Relaxed surfaces of CaHMn2Ge2 (P4/mmm)

Miller indices refer to the conventional cell with roughly a = 4.0 Å, c = 5.7 Å. A slab's termination, or an adsorbate's site, needn't be the most stable one. Unless it was free, the lattice is the bulk crystal's, which may come from another functional.

A (001) slab (4 Ca, 8 Ge, 4 H and 8 Mn atoms, net moment 0.1 μB), relaxed in r2SCAN:
24
Lattice="4.0631 0 0 0 8.1262 0 0 0 26.4201" pbc="T T F"
Ca 0 0 7.877
Ge 2.032 2.037 8.753
Ge 2.032 6.089 8.753
H 0 0 10.341
Mn 2.032 4.063 10.291
Mn 2.032 0 10.421
Mn 0 2.067 10.35
H 0 4.063 10.381
Mn 0 6.059 10.35
Ge 2.032 2.039 11.9
Ge 2.032 6.087 11.9
Ca 0 0 13.24
Ca 0 4.063 13.18
Ge 2.032 2.024 14.52
Ge 2.032 6.102 14.52
H 0 0 16.04
Mn 2.032 4.063 15.999
Mn 2.032 0 16.129
Mn 0 1.996 16.07
H 0 4.063 16.079
Mn 0 6.13 16.07
Ge 2.032 2.026 17.668
Ge 2.032 6.1 17.668
Ca 0 4.063 18.543

A (001) slab (2 Ca, 4 Ge, 2 H and 4 Mn atoms), relaxed in r2SCAN with the first 6 atoms held:
12
Lattice="4.0631 0 0 0 4.0631 0 0 0 25.1508" pbc="T T F"
H 0 0 10.36
Mn 2.032 0 10.36
Mn 0 2.032 10.36
Ge 2.032 2.032 11.941
Ca 0 0 13.21
Ge 2.032 2.032 14.479
Ca 0 0 7.844
Ge 2.032 2.032 8.677
H 0 0 16.046
Mn 2.032 0 16.016
Mn 0 2.032 16.016
Ge 2.032 2.032 17.486

A (113) slab (14 Ca, 28 Ge, 14 H and 28 Mn atoms), relaxed in r2SCAN:
84
Lattice="10.7254 0 0 -3.0784 11.0722 0 0 0 26.1137" pbc="T T F"
Ge 7.66 5.112 7.816
Ge 6.099 10.641 7.821
H 1.33 0.372 7.86
Mn 0.059 1.476 8.427
Mn -0.76 4.151 8.433
Ca 4.709 4.294 8.405
Mn -1.583 7.122 8.434
Mn -2.264 9.837 8.428
Ca 3.174 9.826 8.406
Ge 1.677 3.465 8.658
Ge 0.15 8.971 8.661
H 9.321 2.396 8.944
H 7.681 8.288 8.949
Ge 6.006 1.671 9.29
Ge 4.474 7.208 9.294
Ca 3.016 0.84 9.748
Ca 1.514 6.383 9.848
Mn 8.397 0.861 9.895
Mn 7.609 3.598 9.895
Mn 6.842 6.386 9.895
Mn 6.103 9.134 9.897
Ge -1.519 5.539 10.425
Ge 10.723 0 10.512
H 6.077 4.676 10.638
H 4.548 10.206 10.636
Ge 2.893 3.783 10.906
Ge 1.353 9.326 10.902
Mn 6.056 0.209 11.427
Mn 5.279 2.937 11.442
Mn 4.51 5.743 11.44
Mn 3.763 8.49 11.427
Ca -0.014 2.974 11.504
Ca -1.552 8.518 11.509
Ge 7.661 2.137 11.964
Ge 6.129 7.661 11.967
H 4.525 1.261 12.277
H 2.985 6.792 12.257
Ge 1.392 0.388 12.599
Ge -0.141 5.924 12.587
Mn 3.002 2.324 13.059
Mn 2.235 5.094 13.057
Ca 7.598 5.094 13.057
Mn 1.468 7.865 13.055
Mn 0.696 10.631 13.057
Ca 6.059 10.631 13.057
Ge 4.612 4.265 13.526
Ge 3.078 9.801 13.515
H -0.054 8.928 13.837
H 1.486 3.397 13.857
Ge 9.067 2.528 14.147
Ge 7.535 8.052 14.15
Ca 6.022 1.671 14.605
Ca 4.484 7.215 14.609
Mn 0.707 1.699 14.686
Mn -0.04 4.446 14.673
Mn -0.809 7.252 14.672
Mn -1.586 9.98 14.686
Ge 3.118 0.863 15.212
Ge 1.577 6.406 15.208
H 9.119 5.513 15.476
H 7.569 11.055 15.478
Ge 4.473 10.189 15.602
Ge 5.989 4.65 15.689
Mn 9.093 1.055 16.217
Mn 8.354 3.803 16.219
Mn 7.586 6.591 16.219
Mn 6.799 9.328 16.219
Ca 2.957 3.806 16.265
Ca 1.454 9.349 16.365
Ge -0.004 2.981 16.82
Ge -1.535 8.518 16.824
H 7.514 1.901 17.164
H 5.875 7.793 17.17
Ge 4.321 1.218 17.452
Ge 2.793 6.724 17.456
Ca 1.297 0.363 17.708
Mn 6.734 0.352 17.686
Mn 6.053 3.067 17.679
Ca -0.239 5.894 17.708
Mn 5.231 6.038 17.68
Mn 4.411 8.712 17.686
Ge 7.535 5.077 18.297
H 3.141 9.817 18.253
Ge 6.019 10.62 18.293

A (111) slab (10 Ca, 20 Ge, 10 H and 20 Mn atoms, net moment 0.3 μB), relaxed in r2SCAN:
60
Lattice="7 0 0 2.2832 10.4796 0 0 0 27.8478" pbc="T T F"
H 2.399 1.072 7.918
Ge 2.358 4.277 8.18
Ge 7.043 9.418 8.204
Ca 4.494 2.029 8.747
Mn 1.217 2.107 8.842
Ca 2.266 7.322 8.811
Mn 4.663 10.009 8.84
Mn 7.025 4.636 8.926
Mn 5.777 7.419 8.921
Ge 4.495 5.167 9.178
Ge 9.097 10.41 9.225
H 6.958 3.02 9.94
H 4.486 8.454 9.88
Ge 7.092 6.342 10.809
Ge 2.44 1.099 10.884
Mn 6.957 1.539 11.323
Mn 5.758 4.19 11.324
Mn 4.606 6.752 11.341
Mn 3.405 9.437 11.331
Ca 2.334 4.192 11.376
Ca 6.967 9.447 11.386
Ge 4.502 2.027 11.946
Ge 2.149 7.266 11.939
H 4.581 5.205 12.607
H 9.223 10.46 12.583
Ge 7.063 3.182 13.329
Ge 4.704 8.417 13.328
Ca 2.283 1.029 13.945
Mn 5.791 1.029 13.92
Mn 4.604 3.648 13.924
Mn 3.417 6.267 13.928
Ca 6.925 6.266 13.903
Mn 2.246 8.887 13.924
Ge 2.145 4.113 14.519
Ge 6.787 9.357 14.52
H 4.627 2.091 15.241
H 2.268 7.314 15.264
Ge 0.059 0.029 15.908
Ge 4.706 5.268 15.901
Mn 4.602 0.543 16.507
Mn 3.45 3.105 16.523
Ca 6.873 3.103 16.472
Mn 2.251 5.756 16.524
Ca 4.524 8.328 16.462
Mn 8.086 8.337 16.517
Ge 2.116 0.954 17.039
Ge 6.768 6.196 16.964
H 2.25 4.275 17.907
H 7.005 9.32 17.968
Ge 2.394 7.365 18.623
Ge 4.713 2.128 18.67
Mn 2.183 2.659 18.921
Mn 5.714 10.355 18.926
Mn 7.991 5.188 19.006
Mn 6.828 7.766 19.008
Ca 9.225 10.452 19.037
Ca 4.714 5.266 19.101
Ge 4.448 8.357 19.644
Ge 6.85 3.018 19.668
H 6.809 6.224 19.93

A (112) slab (12 Ca, 24 Ge, 12 H and 24 Mn atoms), relaxed in r2SCAN:
72
Lattice="8.0937 0 0 0 11.4921 0 0 0 27.1602" pbc="T T F"
Ca 0.108 11.491 7.717
H 3.959 8.515 7.914
Ge 0.963 2.827 8.342
Ge 0.933 8.649 8.358
Ge 5.227 0.032 8.456
Ge 5.047 5.722 8.628
Mn 3.054 7.257 8.644
Mn 3.126 10.051 8.607
Mn 3.063 1.334 8.676
Mn 2.965 4.395 8.663
H 2.039 5.957 9.305
Ca 6.025 8.602 9.373
Ca 6.09 2.888 9.455
H 1.993 11.398 9.471
Ge 6.899 5.752 10.337
Ge 6.897 11.488 10.43
Mn 0.929 4.267 10.495
Mn 0.951 7.193 10.476
Mn 0.974 1.443 10.567
Mn 0.976 10.037 10.564
Ge 3.111 2.87 10.681
Ge 3.088 8.64 10.754
H 8.047 2.882 11.526
H 8.08 8.622 11.513
Ca 4.033 5.753 11.624
Ca 4.062 11.486 11.581
Ge 4.923 2.886 12.488
Mn 7.033 4.32 12.541
Mn 7.039 7.169 12.529
Ge 4.918 8.606 12.492
Mn 7.033 1.425 12.57
Ge 1.079 5.739 12.629
Mn 7.037 10.047 12.554
Ge 1.072 11.491 12.671
H 6.021 0.003 13.58
Ca 1.975 2.875 13.58
H 6.021 5.741 13.58
Ca 1.975 8.608 13.58
Ge 2.87 5.739 14.531
Ge 2.877 11.491 14.489
Mn 5.01 1.425 14.59
Mn 5.01 4.32 14.619
Mn 5.004 7.169 14.631
Mn 5.006 10.047 14.606
Ge 7.12 2.886 14.672
Ge 7.125 8.605 14.669
Ca 8.01 5.753 15.536
H 3.996 2.881 15.634
H 3.963 8.622 15.647
Ca 7.981 11.486 15.579
Ge 0.861 8.639 16.406
Ge 0.838 2.87 16.479
Mn 2.976 1.442 16.594
Mn 2.973 10.037 16.596
Mn 3.021 4.267 16.665
Mn 2.998 7.193 16.684
Ge 5.145 11.488 16.731
Ge 5.144 5.752 16.823
Ca 5.953 2.887 17.705
H 1.956 11.397 17.69
Ca 6.018 8.602 17.788
H 1.91 5.957 17.855
Mn 0.886 1.334 18.485
Mn 0.984 4.394 18.497
Ge 6.996 5.722 18.532
Mn 0.895 7.256 18.516
Mn 0.823 10.051 18.553
Ge 6.816 0.032 18.704
Ge 2.987 2.827 18.818
Ge 3.017 8.649 18.802
H 8.085 8.514 19.246
Ca 3.842 11.491 19.444
